Relaxed point defects in MgGeP2 (I-42d)

Each is one defect in a periodic cell, named by the atoms that it adds and removes. Nearby atoms may have rearranged, and its site needn't be the most stable one. Unless it was free, the lattice is the bulk crystal's, which may come from another functional.

One interstitial P atom (Ge12Mg12P25, charge -2, atomic moments summing to 0.4 μB), loosely relaxed in r2SCAN:
49
Lattice="2.8826 -8.6478 -5.3083 2.8826 8.6478 -5.3083 8.6478 -2.8826 5.3083" pbc="T T T"
Mg 5.789 -3.008 -7.854
Ge 8.611 -0.128 -7.857
Mg 5.694 2.953 -7.837
P 4.296 1.233 -6.635
P 4.325 -4.543 -6.523
P 7.241 -1.454 -6.489
P 7.562 -5.902 -5.351
Ge 5.824 0.002 -5.356
Mg 2.902 -8.589 -5.271
Ge 11.541 -0.103 -5.326
Mg 2.924 2.867 -5.284
Ge 5.627 5.833 -5.255
Mg 8.483 -3.358 -5.199
Ge 5.462 -5.445 -4.66
P 7.334 1.502 -4.362
P 10.233 -1.605 -4.062
P 12.929 -4.37 -3.967
P 4.456 -1.321 -4.026
P 4.535 4.28 -3.937
P 4.373 -7.258 -3.693
P 6.851 -4.161 -3.217
Ge 6.112 2.834 -2.924
Mg 8.653 -5.862 -2.824
Mg 8.675 -0.01 -2.774
Ge 11.56 -2.954 -2.696
Mg 2.872 0.058 -2.65
Ge 5.619 -2.489 -2.397
P 4.772 1.41 -1.712
P 10.131 -9.949 -1.385
P 7.313 -7.505 -1.425
P 10.089 -4.219 -1.421
P 1.386 -1.554 -1.364
P 10.168 1.573 -1.391
P 7.382 4.153 -1.431
P 4.189 -3.945 -1.29
P 7.238 -1.386 -1.146
Mg 5.961 -5.582 -0.538
Ge 8.706 -2.871 -0.08
Ge 8.776 2.875 -0.053
Mg 11.533 -5.762 -0.032
Mg 5.781 0.162 0.203
P 7.381 -4.337 1.174
P 9.922 -7.243 1.287
P 4.1 -1.398 1.3
P 9.953 -1.432 1.323
P 7.542 1.485 1.355
Mg 5.824 -2.854 2.499
Ge 8.641 -5.755 2.559
Ge 8.74 0.009 2.661

One interstitial Mg atom (Ge12Mg13P24, charge +2), loosely relaxed in r2SCAN:
49
Lattice="2.8826 -8.6478 -5.3083 2.8826 8.6478 -5.3083 8.6478 -2.8826 5.3083" pbc="T T T"
Mg 5.765 -2.901 -8.007
P 7.17 -1.263 -6.699
P 4.3 -4.461 -6.647
P 4.321 1.271 -6.643
Ge 5.764 -0.002 -5.352
Ge 5.67 -5.766 -5.318
Mg 8.632 -2.746 -5.34
Ge 11.52 -0.018 -5.269
Mg 8.649 -5.767 -5.181
Mg 2.902 -2.892 -5.243
P 4.483 4.336 -4.056
P 4.475 -7.216 -3.979
P 7.047 -4.354 -3.962
P 12.812 -4.309 -3.975
P 10.259 -1.453 -3.954
P 4.546 -1.449 -3.987
P 7.054 1.416 -4.028
Ge 5.761 2.878 -2.82
Ge 5.761 -8.651 -2.676
Mg 2.876 -5.758 -2.652
Mg 2.859 -0.057 -2.714
Mg 8.661 0.014 -2.671
Ge 11.534 -2.888 -2.646
Ge 5.789 -2.845 -2.617
Mg 8.654 -5.763 -2.31
P 4.304 1.612 -1.38
P 10.1 1.613 -1.352
P 7.212 4.156 -1.382
P 10.074 -9.917 -1.295
P 7.162 -7.436 -1.268
P 4.348 -4.148 -1.347
P 1.44 -1.609 -1.341
P 7.274 -1.625 -1.334
P 10.152 -4.114 -1.231
Mg 5.765 -5.752 0
Ge 2.893 -2.876 -0.048
Ge 8.666 -2.873 0.049
Mg 5.77 -0.131 -0.024
Mg 0.007 -0.01 -0.009
Mg 11.515 -0.01 -0.035
Ge 8.734 2.888 -0.009
P 9.91 -7.212 1.334
P 7.377 -4.324 1.329
P 4.136 -1.456 1.322
P 9.915 -1.4 1.35
P 7.37 1.467 1.346
Ge 8.657 -5.76 2.642
Mg 5.796 -2.833 2.619
Ge 8.635 -0.03 2.709

One interstitial Mg atom (Ge12Mg13P24, charge +1, atomic moments summing to 0.4 μB), relaxed in r2SCAN:
49
Lattice="2.8826 -8.6478 -5.3083 2.8826 8.6478 -5.3083 8.6478 -2.8826 5.3083" pbc="T T T"
Mg 5.769 0.003 -10.606
Mg 5.744 -2.911 -7.981
Ge 8.64 -0.003 -7.962
P 7.166 -1.274 -6.678
P 4.332 1.274 -6.683
P 4.318 -4.486 -6.615
Ge 5.741 0.002 -5.353
Ge 5.716 -5.749 -5.282
Mg 2.909 -2.884 -5.261
Mg 8.652 -2.769 -5.338
Ge 11.538 -0.018 -5.282
Mg 8.657 -5.754 -5.226
P 7.057 1.419 -4.054
P 4.489 -7.207 -3.962
P 12.802 -4.325 -3.985
P 4.504 -1.407 -3.976
P 10.269 -1.449 -3.962
P 4.451 4.323 -4.043
P 7.108 -4.35 -3.907
Ge 5.754 2.865 -2.833
Mg 2.89 -5.736 -2.658
Ge 11.532 -2.899 -2.66
Mg 2.851 -0.064 -2.68
Mg 8.645 0.002 -2.674
Ge 5.757 -2.83 -2.646
Mg 8.655 -5.774 -2.359
P 4.296 1.608 -1.394
P 7.234 4.159 -1.431
P 10.095 -9.918 -1.301
P 7.165 -7.43 -1.259
P 4.33 -4.117 -1.33
P 10.145 -4.127 -1.26
P 1.425 -1.615 -1.318
P 7.246 -1.613 -1.321
P 10.089 1.597 -1.347
Mg 5.763 -5.729 -0.013
Ge 2.876 -2.881 -0.017
Ge 8.686 -2.869 0.027
Mg 5.758 -0.104 -0.005
Mg 11.519 -0.039 -0.045
Ge 8.698 2.866 -0.002
P 9.914 -7.198 1.328
P 7.392 -4.32 1.316
P 4.126 -1.448 1.336
P 9.963 -1.449 1.352
P 7.319 1.484 1.398
Ge 8.649 -5.765 2.65
Mg 5.815 -2.824 2.602
Ge 8.677 -0.038 2.675

One interstitial Ge atom (Ge13Mg12P24, charge +4), relaxed in r2SCAN:
49
Lattice="2.8826 -8.6478 -5.3083 2.8826 8.6478 -5.3083 8.6478 -2.8826 5.3083" pbc="T T T"
Mg 5.769 -2.904 -8.023
Mg 5.741 2.899 -7.949
P 4.244 -4.413 -6.672
P 7.163 -1.246 -6.741
P 4.314 1.262 -6.635
Mg 8.629 -2.694 -5.388
Ge 5.776 -0.005 -5.372
Ge 5.555 -5.732 -5.329
Mg 2.905 8.612 -5.305
Mg 2.874 -2.873 -5.217
Ge 11.502 -0.005 -5.243
Ge 8.648 -5.766 -5.12
P 7.041 -4.351 -4.098
P 7.077 1.395 -4.054
P 4.486 4.35 -4.083
P 4.45 -7.208 -3.976
P 12.808 -4.303 -3.957
P 4.597 -1.477 -3.991
P 10.247 -1.465 -3.959
Ge 5.772 2.874 -2.919
Ge 5.756 -8.636 -2.698
Mg 2.883 -0.088 -2.719
Mg 8.683 0.024 -2.674
Ge 11.522 -2.88 -2.638
Ge 5.789 -2.793 -2.531
Mg 8.662 -5.76 -2.315
P 10.154 1.596 -1.369
P 7.183 -7.444 -1.305
P 4.369 -4.16 -1.341
P 1.459 -1.606 -1.346
P 7.319 -1.616 -1.322
P 4.349 1.749 -1.319
P 7.163 4.017 -1.308
P 10.042 -9.94 -1.233
P 10.129 -4.101 -1.226
Ge 2.91 -2.869 -0.064
Mg 5.746 -0.178 -0.056
Mg 5.798 -5.763 -0.013
Mg 11.522 -0.027 -0.031
Ge 8.837 2.855 -0.009
Ge 8.648 -2.883 0.101
P 7.372 1.446 1.211
P 9.905 -7.206 1.339
P 4.133 -1.461 1.332
P 7.344 -4.326 1.372
P 9.897 -1.372 1.382
Ge 8.675 -5.749 2.639
Mg 5.778 -2.806 2.65
Ge 8.616 -0.096 2.807

One interstitial Ge atom (Ge13Mg12P24, charge +2), loosely relaxed in r2SCAN:
49
Lattice="2.8826 -8.6478 -5.3083 2.8826 8.6478 -5.3083 8.6478 -2.8826 5.3083" pbc="T T T"
Mg 5.912 -2.741 -7.644
P 4.503 1.132 -6.759
P 4.272 -4.546 -6.582
P 7.378 -1.197 -6.476
Ge 5.777 -5.802 -5.273
Mg 2.865 -2.859 -5.267
Ge 11.505 -0.014 -5.267
Mg 2.891 8.604 -5.278
Ge 5.841 0.009 -5.243
Mg 8.671 -2.887 -5.139
P 4.494 -7.232 -3.976
P 12.808 -4.438 -3.991
P 4.518 -1.431 -3.993
P 7.035 1.532 -3.96
P 4.358 4.326 -4.046
P 7.004 -4.343 -3.93
P 10.31 -1.457 -3.879
Mg 2.933 -5.74 -2.707
Mg 2.911 0.024 -2.688
Mg 8.609 0.006 -2.666
Ge 5.667 2.89 -2.674
Ge 5.808 -8.623 -2.647
Mg 8.664 -5.76 -2.625
Ge 11.571 -2.959 -2.635
Ge 5.735 -2.879 -2.634
P 1.416 -1.568 -1.398
P 10.062 1.67 -1.371
P 7.079 4.253 -1.395
P 9.994 -10.019 -1.259
P 7.245 -7.377 -1.315
P 4.277 -4.132 -1.312
P 10.102 -4.146 -1.305
P 7.193 -1.6 -1.342
P 4.318 1.609 -1.308
Mg 11.654 -0.185 -0.368
Mg 5.771 -5.736 -0.05
Ge 2.811 -2.832 -0.052
Ge 8.494 2.967 -0.123
Ge 8.647 -2.847 -0.038
Mg 5.749 -0.022 -0.001
P 9.917 -7.217 1.332
P 7.378 -4.287 1.283
P 4.099 -1.446 1.302
P 9.942 -1.372 1.298
P 7.379 1.432 1.328
Ge 10.336 1.441 1.298
Ge 8.655 -5.726 2.584
Mg 5.72 -2.887 2.566
Ge 8.536 -0.119 2.755

One interstitial Ge atom (Ge13Mg12P24, charge +3, atomic moments summing to 0.5 μB), relaxed in r2SCAN:
49
Lattice="2.8826 -8.6478 -5.3083 2.8826 8.6478 -5.3083 8.6478 -2.8826 5.3083" pbc="T T T"
Mg 5.768 -2.916 -8.005
Mg 5.75 2.906 -7.952
P 7.17 -1.266 -6.716
P 4.323 1.259 -6.658
P 4.268 -4.439 -6.649
Mg 8.636 -2.733 -5.363
Ge 5.767 -0.008 -5.371
Ge 5.599 -5.729 -5.295
Ge 11.518 -0.009 -5.262
Mg 2.892 8.626 -5.295
Ge 8.654 -5.755 -5.152
Mg 2.879 -2.875 -5.233
P 7.078 1.399 -4.067
P 4.478 4.339 -4.08
P 4.46 -7.211 -3.963
P 7.041 -4.344 -4.003
P 12.812 -4.318 -3.957
P 10.262 -1.465 -3.967
P 4.551 -1.437 -3.988
Ge 5.775 2.869 -2.904
Ge 5.758 -8.642 -2.675
Mg 2.867 -0.069 -2.699
Mg 8.671 0.007 -2.68
Ge 11.523 -2.894 -2.644
Ge 5.767 -2.795 -2.581
Mg 8.661 -5.771 -2.349
P 10.133 1.588 -1.365
P 4.327 1.717 -1.356
P 7.202 4.052 -1.359
P 10.068 -9.932 -1.263
P 7.175 -7.432 -1.285
P 4.353 -4.138 -1.343
P 1.442 -1.601 -1.333
P 7.278 -1.604 -1.322
P 10.124 -4.113 -1.241
Ge 2.896 -2.866 -0.052
Mg 5.786 -5.741 -0.018
Mg 5.75 -0.135 -0.027
Mg 11.528 -0.035 -0.045
Ge 8.804 2.841 0.009
Ge 8.651 -2.876 0.065
P 9.905 -7.204 1.339
P 4.129 -1.454 1.334
P 7.37 1.45 1.309
P 7.361 -4.322 1.354
P 9.925 -1.405 1.357
Ge 8.665 -5.751 2.646
Mg 5.791 -2.81 2.632
Ge 8.652 -0.084 2.753

One interstitial Ge atom (Ge13Mg12P24, charge +1, atomic moments summing to 0.5 μB), loosely relaxed in r2SCAN:
49
Lattice="2.8826 -8.6478 -5.3083 2.8826 8.6478 -5.3083 8.6478 -2.8826 5.3083" pbc="T T T"
Mg 5.9 -2.86 -7.772
P 4.384 1.212 -6.687
P 4.223 -4.599 -6.555
P 7.288 -1.207 -6.586
Ge 5.812 -5.788 -5.293
Ge 5.802 0.018 -5.294
Mg 2.872 -2.888 -5.24
Mg 8.643 -2.836 -5.234
Ge 11.5 -0.061 -5.215
Mg 2.978 8.496 -5.169
P 4.422 4.354 -4.1
P 4.532 -7.211 -3.962
P 12.737 -4.448 -3.991
P 7.078 -4.348 -3.955
P 4.54 -1.443 -3.995
P 7.048 1.496 -4.003
P 10.243 -1.463 -3.856
Ge 5.703 2.937 -2.768
Ge 5.833 -8.633 -2.665
Mg 2.923 -5.764 -2.667
Ge 5.795 -2.889 -2.658
Mg 2.944 0.033 -2.675
Mg 8.728 -5.783 -2.639
Ge 11.543 -2.95 -2.62
Mg 8.596 0.021 -2.641
P 7.046 4.409 -1.58
P 1.479 -1.597 -1.389
P 9.99 1.729 -1.377
P 7.297 -7.417 -1.329
P 10.112 -4.167 -1.275
P 4.348 -4.149 -1.34
P 7.214 -1.614 -1.319
P 4.381 1.656 -1.343
P 9.978 -10.2 -1.057
Mg 11.555 -0.062 -0.206
Ge 8.376 3.112 -0.25
Mg 5.815 -5.772 -0.056
Ge 2.91 -2.854 -0.053
Ge 8.672 -2.859 -0.009
Mg 5.843 0.064 -0.023
P 4.172 -1.365 1.234
P 7.4 -4.312 1.284
P 9.915 -7.24 1.362
P 9.904 -1.396 1.367
P 7.507 1.438 1.356
Ge 9.953 1.494 1.357
Mg 5.788 -2.813 2.494
Ge 8.659 -5.741 2.622
Ge 8.43 -0.275 2.898

P in place of one Mg atom (Ge12Mg11P25, charge +3), relaxed in r2SCAN:
48
Lattice="2.8826 -8.6478 -5.3083 2.8826 8.6478 -5.3083 8.6478 -2.8826 5.3083" pbc="T T T"
Mg 5.686 2.915 -7.959
Mg 5.814 -2.882 -7.904
Ge 8.597 -0.134 -7.916
P 4.296 -4.51 -6.655
P 4.36 1.293 -6.597
P 7.192 -1.322 -6.512
Ge 5.722 -5.799 -5.393
Ge 5.749 0.005 -5.257
Mg 2.924 2.93 -5.326
Mg 8.579 -3.004 -5.183
Ge 11.49 -0.024 -5.216
Ge 5.747 5.806 -5.201
P 4.306 -7.354 -4.062
P 12.99 -4.193 -4.069
P 4.451 -1.457 -3.989
P 10.238 -1.479 -3.964
P 7.044 1.464 -3.989
P 6.889 -4.471 -3.878
P 4.483 4.346 -3.935
Mg 8.669 -5.801 -2.667
Ge 11.595 -2.79 -2.651
Mg 8.628 0.012 -2.675
Mg 2.91 0.057 -2.688
Ge 5.785 2.888 -2.654
Mg 8.635 5.69 -2.669
Ge 5.706 -2.865 -2.65
P 7.235 -7.451 -1.377
P 10.139 -4.157 -1.429
P 7.202 -1.618 -1.368
P 10.121 1.618 -1.373
P 4.208 -4.068 -1.341
P 4.343 1.606 -1.327
P 7.195 4.152 -1.279
P 10.228 -10.078 -1.236
P 1.301 -1.428 -1.247
Mg 5.734 -5.758 -0.077
Ge 8.691 -2.869 -0.098
Ge 8.707 2.871 -0.079
Mg 11.509 -5.756 -0.04
Mg 5.827 0.038 -0.01
P 11.527 5.76 -0.002
P 7.36 -4.28 1.207
P 9.979 -1.46 1.236
P 9.907 -7.151 1.328
P 4.19 -1.405 1.348
P 7.47 1.466 1.36
Ge 8.546 -5.695 2.592
Ge 8.761 -0.068 2.6

P in place of one Mg atom (Ge12Mg11P25, charge +1), loosely relaxed in r2SCAN:
48
Lattice="2.8826 -8.6478 -5.3083 2.8826 8.6478 -5.3083 8.6478 -2.8826 5.3083" pbc="T T T"
Mg 5.656 2.86 -8.074
Mg 5.842 -2.867 -8.003
Ge 8.561 -0.095 -8.014
P 4.314 -4.482 -6.72
P 7.181 -1.291 -6.581
P 4.33 1.312 -6.594
Ge 5.684 -5.814 -5.422
Mg 8.625 -2.932 -5.281
Ge 5.742 0 -5.271
Ge 5.889 5.636 -5.262
Mg 2.887 2.887 -5.229
Mg 8.633 2.896 -5.232
P 4.263 -7.408 -4.156
P 13.02 -4.146 -4.1
P 6.938 -4.412 -4.031
P 4.453 -1.469 -3.975
P 10.22 -1.388 -4.017
P 7.044 1.406 -3.931
P 4.558 4.284 -3.931
Mg 8.632 -5.746 -2.713
Ge 5.744 -2.929 -2.68
Ge 11.59 -2.747 -2.725
Mg 2.862 -0.037 -2.612
Mg 8.637 -0.027 -2.595
Ge 5.79 2.84 -2.607
Mg 8.719 5.819 -2.531
P 7.055 -7.284 -1.447
P 4.335 -4.263 -1.392
P 10.133 -4.121 -1.447
P 7.181 -1.665 -1.326
P 4.325 1.567 -1.31
P 10.136 1.607 -1.316
P 7.231 4.145 -1.3
P 10.062 -9.818 -1.096
P 1.496 -1.646 -1.108
Mg 11.517 -5.747 -0.071
Ge 8.491 -8.477 -0.032
Ge 8.68 -2.893 -0.025
Mg 5.799 -0.001 0.025
Ge 8.735 2.911 -0.039
P 9.864 -7.106 1.3
P 7.439 1.495 1.335
P 7.396 -4.279 1.365
P 4.212 -1.477 1.371
P 9.913 -1.466 1.361
Ge 8.663 -5.701 2.712
Ge 8.612 -0.032 2.677
P 8.694 -2.95 5.087

P in place of one Mg atom (Ge12Mg11P25, charge +2, atomic moments summing to 0.5 μB), loosely relaxed in r2SCAN:
48
Lattice="2.8826 -8.6478 -5.3083 2.8826 8.6478 -5.3083 8.6478 -2.8826 5.3083" pbc="T T T"
Ge 8.581 -0.108 -7.963
Mg 5.675 2.888 -8.005
Mg 5.831 -2.88 -7.94
P 4.301 -4.499 -6.685
P 4.347 1.3 -6.589
P 7.19 -1.301 -6.546
Ge 5.7 -5.81 -5.404
Ge 5.748 0.002 -5.256
Ge 11.44 0.079 -5.285
Mg 2.902 2.901 -5.268
Mg 8.619 2.888 -5.31
Mg 8.611 -2.959 -5.236
Ge 5.812 5.72 -5.231
P 4.282 -7.384 -4.1
P 13.018 -4.173 -4.076
P 6.919 -4.434 -3.967
P 4.451 -1.462 -3.978
P 10.24 -1.429 -3.992
P 7.047 1.431 -3.95
P 4.517 4.314 -3.931
Mg 8.648 -5.768 -2.697
Ge 5.726 -2.901 -2.666
Ge 11.597 -2.77 -2.686
Mg 2.884 0.01 -2.648
Mg 8.636 -0.015 -2.628
Ge 5.787 2.865 -2.63
Mg 8.666 5.75 -2.62
P 7.141 -7.359 -1.412
P 4.275 -4.167 -1.36
P 10.136 -4.138 -1.439
P 7.19 -1.646 -1.342
P 4.332 1.589 -1.32
P 10.132 1.609 -1.34
P 7.215 4.15 -1.293
P 10.103 -9.919 -1.21
P 1.412 -1.56 -1.185
Mg 11.515 -5.748 -0.057
Ge 8.683 -2.888 -0.058
Ge 8.728 2.9 -0.06
Mg 5.811 0.02 0.006
P 9.894 -7.132 1.313
P 7.378 -4.29 1.288
P 9.938 -1.465 1.305
P 7.455 1.49 1.337
P 4.193 -1.437 1.352
Ge 8.606 -5.708 2.65
Ge 8.677 -0.041 2.63
P 8.678 -2.92 5.206

Mg in place of one P atom (Ge12Mg13P23, charge +1), loosely relaxed in r2SCAN:
48
Lattice="2.8826 -8.6478 -5.3083 2.8826 8.6478 -5.3083 8.6478 -2.8826 5.3083" pbc="T T T"
Mg 5.871 -2.839 -7.968
Ge 8.411 0.092 -7.725
P 4.267 -4.336 -6.781
P 4.43 1.203 -6.648
P 7.247 -1.406 -6.42
Ge 5.494 -5.684 -5.366
Mg 2.965 2.873 -5.372
Ge 5.831 5.705 -5.263
Mg 8.685 -3.006 -5.155
Ge 5.79 -0.08 -5.233
Ge 11.546 0.025 -5.24
Mg 8.714 2.872 -5.238
P 6.92 -4.407 -3.987
P 4.457 -1.471 -3.957
P 7.076 1.408 -3.957
P 4.52 4.299 -3.981
P 12.786 -4.373 -3.936
P 10.304 -1.454 -3.944
Mg 2.924 0.1 -2.807
Mg 8.568 -5.796 -2.666
Ge 5.769 -2.902 -2.667
Ge 5.823 2.873 -2.666
Mg 2.973 -5.82 -2.644
Ge 11.552 -2.89 -2.631
Mg 8.696 -0.003 -2.628
P 10.033 -4.133 -1.363
P 10.103 -9.808 -1.348
P 7.22 -7.409 -1.266
P 4.389 -4.189 -1.308
P 1.578 -1.551 -1.284
P 7.181 -1.604 -1.343
P 4.245 1.734 -1.338
P 10.157 1.653 -1.315
P 7.244 4.177 -1.335
Mg 11.114 5.498 -0.349
Mg 5.739 0.025 -0.075
Mg 11.487 -5.721 -0.047
Ge 8.639 -2.842 -0.019
Ge 8.647 2.874 -0.011
Mg 2.605 0.393 0.287
P 9.912 -1.372 1.265
P 7.312 1.464 1.256
P 10.002 -7.207 1.376
P 7.412 -4.26 1.382
P 4.085 -1.362 1.372
Mg 5.746 -2.786 2.644
Ge 8.639 0.09 2.574
Ge 8.696 -5.724 2.659

Mg in place of one P atom (Ge12Mg13P23, charge +3), relaxed in r2SCAN:
48
Lattice="2.8826 -8.6478 -5.3083 2.8826 8.6478 -5.3083 8.6478 -2.8826 5.3083" pbc="T T T"
Mg 5.818 -2.937 -7.956
Ge 8.683 -0.12 -7.704
P 4.231 -4.442 -6.683
P 4.403 1.242 -6.687
P 7.167 -1.337 -6.536
Ge 5.696 -5.614 -5.375
Mg 2.932 2.864 -5.378
Ge 5.766 0.007 -5.26
Ge 5.792 5.685 -5.282
Mg 8.712 -2.917 -5.226
Mg 8.653 2.904 -5.226
P 6.979 -4.328 -3.979
P 4.475 -1.448 -4.015
P 10.312 -1.42 -3.974
P 4.503 4.277 -3.982
P 12.738 -4.429 -3.866
P 7.064 1.408 -3.936
Mg 2.885 0.052 -2.845
Mg 8.625 -5.771 -2.668
Ge 5.754 -2.843 -2.674
Ge 5.823 2.885 -2.673
Mg 2.843 -5.689 -2.625
Ge 11.527 -2.879 -2.635
Mg 8.717 0.007 -2.627
Mg 8.654 5.794 -2.61
P 10.027 -4.106 -1.361
P 7.197 -1.59 -1.369
P 10.098 -9.852 -1.308
P 7.199 -7.356 -1.26
P 4.375 -4.159 -1.333
P 1.546 -1.543 -1.266
P 4.244 1.672 -1.346
P 10.143 1.659 -1.299
P 7.208 4.149 -1.304
Mg 11.127 5.493 -0.198
Mg 11.482 -5.684 -0.064
Mg 5.811 0.028 -0.07
Ge 8.614 -2.843 -0.028
Ge 8.624 2.845 0.014
Ge 8.689 -8.607 0.059
Mg 2.671 0.327 0.224
P 9.953 -7.122 1.342
P 4.159 -1.424 1.341
P 9.903 -1.397 1.25
P 7.331 1.431 1.316
P 7.378 -4.254 1.357
Ge 8.639 -0.001 2.594
Ge 8.635 -5.691 2.666

Mg in place of one P atom (Ge12Mg13P23, charge +5), relaxed in r2SCAN:
48
Lattice="2.8826 -8.6478 -5.3083 2.8826 8.6478 -5.3083 8.6478 -2.8826 5.3083" pbc="T T T"
Mg 5.81 -2.929 -8.019
Mg 5.537 3.112 -7.72
Ge 8.912 -0.399 -7.41
P 4.165 -4.46 -6.71
P 4.387 1.213 -6.641
P 7.155 -1.387 -6.505
Ge 5.882 -5.385 -5.662
Mg 2.912 2.852 -5.358
Ge 5.78 5.719 -5.272
Ge 5.785 0.027 -5.226
Ge 11.605 0.036 -5.177
Mg 8.629 2.911 -5.197
Mg 8.703 -2.967 -5.091
P 4.494 -1.479 -4.063
P 4.518 4.273 -4.001
P 6.927 -4.451 -3.912
P 12.732 -4.421 -3.859
P 10.331 -1.418 -3.928
P 7.096 1.392 -3.9
Mg 2.854 0.008 -2.961
Mg 8.663 -5.851 -2.662
Ge 5.719 -2.85 -2.685
Ge 5.895 2.937 -2.711
Ge 11.522 -2.892 -2.611
Mg 8.762 0.012 -2.575
Mg 8.637 5.828 -2.591
P 4.231 1.66 -1.461
P 9.988 -4.12 -1.385
P 7.185 -1.608 -1.416
P 10.096 -9.832 -1.293
P 4.375 -4.127 -1.283
P 1.548 -1.516 -1.284
P 10.168 1.693 -1.278
P 7.197 4.173 -1.269
P 7.214 -7.366 -1.184
Mg 11.065 5.449 -0.262
Mg 11.461 -5.652 -0.088
Ge 8.57 -2.863 -0.06
Mg 5.861 0.062 -0.14
Ge 8.634 2.858 0.019
Mg 2.737 0.311 0.052
P 9.872 -1.426 1.198
P 9.95 -7.057 1.35
P 4.128 -1.326 1.332
P 7.339 1.421 1.284
P 7.331 -4.229 1.361
Ge 8.611 -0.053 2.529
Ge 8.597 -5.662 2.642

Mg in place of one P atom (Ge12Mg13P23, charge -1), loosely relaxed in r2SCAN:
48
Lattice="2.8826 -8.6478 -5.3083 2.8826 8.6478 -5.3083 8.6478 -2.8826 5.3083" pbc="T T T"
Mg 5.838 -2.815 -8.046
Ge 8.383 0.156 -7.617
P 4.304 -4.314 -6.763
P 4.477 1.202 -6.719
P 7.196 -1.423 -6.423
Mg 14.099 -2.857 -5.361
Ge 5.582 -5.569 -5.253
Mg 8.671 2.874 -5.279
Mg 8.741 -2.956 -5.206
Ge 5.731 -0.089 -5.232
P 12.754 -4.383 -4.019
P 10.343 -1.475 -3.955
P 7.037 1.398 -3.971
P 4.476 4.299 -4.043
P 7.044 -4.278 -3.92
P 4.427 -1.457 -3.886
Mg 3.309 -6.221 -2.979
Mg 8.686 -0.023 -2.667
Mg 2.859 0.095 -2.688
Ge 5.76 2.876 -2.694
Mg 8.593 -5.791 -2.602
Ge 5.77 -2.881 -2.6
Ge 11.568 -2.94 -2.631
P 10.072 -9.87 -1.507
P 4.316 -4.216 -1.366
P 10.12 1.643 -1.378
P 7.221 4.176 -1.409
P 10.07 -4.143 -1.293
P 7.173 -1.566 -1.281
P 4.238 1.755 -1.273
P 7.261 -7.443 -1.197
P 1.395 -1.457 -1.228
Mg 11.613 -0.019 -0.177
Ge 8.62 2.872 -0.068
Ge 8.766 -8.676 0.041
Mg 11.49 -5.785 0.04
Ge 2.862 -2.88 -0.03
Ge 8.639 -2.846 0.006
Mg 5.686 0.035 0.014
Mg 2.422 0.519 0.433
P 9.952 -1.358 1.246
P 7.421 -4.324 1.32
P 7.318 1.469 1.273
P 10.113 -7.386 1.435
P 3.968 -1.324 1.381
Mg 5.739 -2.829 2.517
Ge 8.775 -5.769 2.633
Ge 8.673 0.091 2.574

Mg in place of one P atom (Ge12Mg13P23, charge -3), relaxed in r2SCAN:
48
Lattice="2.8826 -8.6478 -5.3083 2.8826 8.6478 -5.3083 8.6478 -2.8826 5.3083" pbc="T T T"
Mg 5.766 -2.828 -8.155
Ge 8.351 -0.182 -8.198
Mg 5.484 2.802 -7.951
P 4.254 -4.41 -6.925
P 7.152 -1.435 -6.574
P 4.214 1.145 -6.527
Ge 5.488 -5.891 -5.617
Mg 8.677 -2.928 -5.251
Ge 5.746 -0.106 -5.293
Mg 8.705 2.777 -5.299
Mg 3.438 -8.02 -4.756
P 6.906 -4.436 -4.144
P 12.874 -4.167 -4.147
P 4.551 4.327 -4.066
P 4.402 -1.506 -3.973
P 10.314 -1.431 -3.988
P 7.073 1.355 -4.008
Mg 5.343 -6.208 -3.03
Mg 8.515 -5.896 -2.724
Ge 5.694 -3.006 -2.723
Ge 11.506 -2.962 -2.699
Mg 2.795 0.003 -2.684
Ge 5.803 2.861 -2.744
Mg 8.696 -0.034 -2.644
Mg 8.771 5.763 -2.527
P 7.006 -7.544 -1.48
P 4.308 1.647 -1.48
P 9.992 -4.264 -1.413
P 7.147 -1.686 -1.409
P 4.293 -4.321 -1.347
P 10.098 1.68 -1.325
P 7.206 4.133 -1.339
P 10.36 -10.068 -1.183
P 1.391 -1.337 -1.03
Ge 8.775 -8.599 -0.06
Mg 11.492 -5.851 -0.052
Ge 8.598 -2.941 -0.068
Mg 5.643 -0.042 -0.092
Ge 2.959 -2.825 -0.031
Mg 11.515 0.032 -0.009
Ge 8.651 2.906 0.023
P 9.872 -1.447 1.202
P 7.288 1.394 1.227
P 7.35 -4.332 1.316
P 4.242 -1.53 1.412
P 9.906 -7.064 1.474
Ge 8.549 -0.067 2.565
Ge 8.707 -5.574 2.79

Mg in place of one P atom (Ge12Mg13P23, charge +2, atomic moments summing to 0.5 μB), loosely relaxed in r2SCAN:
48
Lattice="2.8826 -8.6478 -5.3083 2.8826 8.6478 -5.3083 8.6478 -2.8826 5.3083" pbc="T T T"
Mg 5.852 -2.876 -7.961
Ge 8.518 0.021 -7.735
P 4.244 -4.382 -6.743
P 4.416 1.214 -6.66
P 7.214 -1.375 -6.463
Ge 5.613 -5.626 -5.378
Mg 2.951 2.868 -5.377
Ge 5.818 5.698 -5.267
Mg 8.713 -2.959 -5.192
Ge 5.776 -0.046 -5.241
Ge 11.556 0.03 -5.245
Mg 8.688 2.885 -5.213
P 6.956 -4.359 -3.981
P 4.463 -1.464 -3.977
P 10.309 -1.437 -3.954
P 4.507 4.292 -3.984
P 12.766 -4.402 -3.905
P 7.063 1.403 -3.936
Mg 2.908 0.081 -2.828
Mg 8.596 -5.787 -2.663
Ge 5.76 -2.875 -2.663
Ge 5.819 2.888 -2.671
Mg 2.917 -5.768 -2.627
Ge 11.544 -2.886 -2.635
Mg 8.705 -0.001 -2.62
P 10.031 -4.12 -1.364
P 10.101 -9.83 -1.329
P 7.209 -7.378 -1.255
P 4.387 -4.18 -1.31
P 1.574 -1.555 -1.285
P 7.187 -1.601 -1.349
P 4.245 1.704 -1.34
P 10.156 1.657 -1.31
P 7.233 4.16 -1.322
Mg 11.095 5.453 -0.333
Mg 11.481 -5.702 -0.051
Mg 5.764 0.02 -0.069
Ge 8.631 -2.843 -0.02
Ge 8.638 2.855 0.002
Mg 2.621 0.372 0.256
P 9.91 -1.381 1.258
P 7.315 1.447 1.28
P 9.987 -7.178 1.359
P 7.401 -4.254 1.38
P 4.111 -1.382 1.36
Ge 8.633 0.045 2.578
Ge 8.677 -5.713 2.657
Mg 5.749 -2.806 2.659
